Relaxed crystal structures

LaTeBr (Pmmn), relaxed in r2SCAN+rVV10:
{"group": "Pmmn", "origin": 2, "cell": {"a": 4.556, "b": 6.289, "c": 8.193}, "sites": [["La", "2b", 0.25, 0.75, 0.1707], ["Te", "2a", 0.25, 0.25, 0.1094], ["Br", "2a", 0.25, 0.25, 0.5967]]}

InPBr (P-3m1), relaxed in r2SCAN+rVV10:
{"group": "P-3m1", "cell": {"a": 4.192, "c": 11.778}, "sites": [["In", "2d", "1/3", "2/3", 0.1688], ["P", "2c", 0, 0, 0.0936], ["Br", "2d", "1/3", "2/3", 0.3771]]}

LaPBr (C2/m), relaxed in r2SCAN+rVV10:
{"group": "C2/m", "cell": {"a": 9.062, "b": 4.275, "c": 9.16, "beta": 100.16}, "sites": [["La", "4i", 0.6412, 0, 0.1833], ["P", "4i", 0.9288, 0, 0.0818], ["Br", "4i", 0.3309, 0, 0.3686]]}

TlLaBr6 (R3), relaxed in r2SCAN+rVV10:
{"group": "R3", "cell": {"a": 7.135, "c": 19.012}, "sites": [["La", "3a", 0, 0, 0], ["Tl", "3a", 0, 0, 0.3257], ["Br", "9b", 0.3492, 0.361, 0.0792], ["Br", "9b", 0.0231, 0.3454, 0.9079]]}

TlLaBr6 (R3), relaxed in r2SCAN:
{"group": "R3", "cell": {"a": 7.282, "c": 19.798}, "sites": [["La", "3a", 0, 0, 0], ["Tl", "3a", 0, 0, 0.3291], ["Br", "9b", 0.3334, 0.3574, 0.0788], ["Br", "9b", 0.0322, 0.3486, 0.9139]]}

NaPBr6 (R3), relaxed in r2SCAN:
{"group": "R3", "cell": {"a": 6.972, "c": 17.226}, "sites": [["Na", "3a", 0, 0, 0], ["P", "3a", 0, 0, 0.3066], ["Br", "9b", 0.3828, 0.4181, 0.0539], ["Br", "9b", 0.0809, 0.3709, 0.8934]]}

LaPI6 (R3), no spin, relaxed in r2SCAN+rVV10:
{"group": "R3", "cell": {"a": 7.523, "c": 19.998}, "sites": [["La", "3a", 0, 0, 0], ["P", "3a", 0, 0, 0.3215], ["I", "9b", 0.3608, 0.3803, 0.0731], ["I", "9b", 0.04, 0.3605, 0.9069]]}

LaAuBr6 (C2), no spin, relaxed in r2SCAN+rVV10:
{"group": "C2", "cell": {"a": 7.335, "b": 10.796, "c": 7.365, "beta": 108.49}, "sites": [["La", "2a", 0, 0, 0], ["Au", "2a", 0, 0.3873, 0], ["Br", "4c", 0.2081, 0.2301, 0.211], ["Br", "4c", 0.2009, 0.5502, 0.2037], ["Br", "4c", 0.7518, 0.3736, 0.3076]]}

CaLaPBr2 (P21/m), no spin, relaxed in r2SCAN+rVV10:
{"group": "P2_1/m", "cell": {"a": 7.33, "b": 4.28, "c": 9.72, "beta": 90.03}, "sites": [["La", "2e", 0.0862, 0.25, 0.1725], ["Ca", "2e", 0.5838, 0.75, 0.1625], ["P", "2e", 0.7597, 0.25, -0.0046], ["Br", "2e", 0.4372, 0.25, 0.3367], ["Br", "2e", 0.9013, 0.75, 0.3496]]}

La2PHBr2 (P3m1), no spin, relaxed in r2SCAN+rVV10:
{"group": "P3m1", "cell": {"a": 4.226, "c": 10.261}, "sites": [["La", "1b", "1/3", "2/3", 0.1756], ["La", "1c", "2/3", "1/3", 0.8415], ["P", "1a", 0, 0, -0.0132], ["H", "1c", "2/3", "1/3", 0.1602], ["Br", "1a", 0, 0, 0.3611], ["Br", "1b", "1/3", "2/3", 0.6582]]}

La2CBr2 (P-3m1), relaxed in rev-vdW-DF2:
{"group": "P-3m1", "cell": {"a": 4.02, "c": 10.032}, "sites": [["La", "2d", "1/3", "2/3", 0.1452], ["C", "1a", 0, 0, 0], ["Br", "2d", "1/3", "2/3", 0.6563]]}
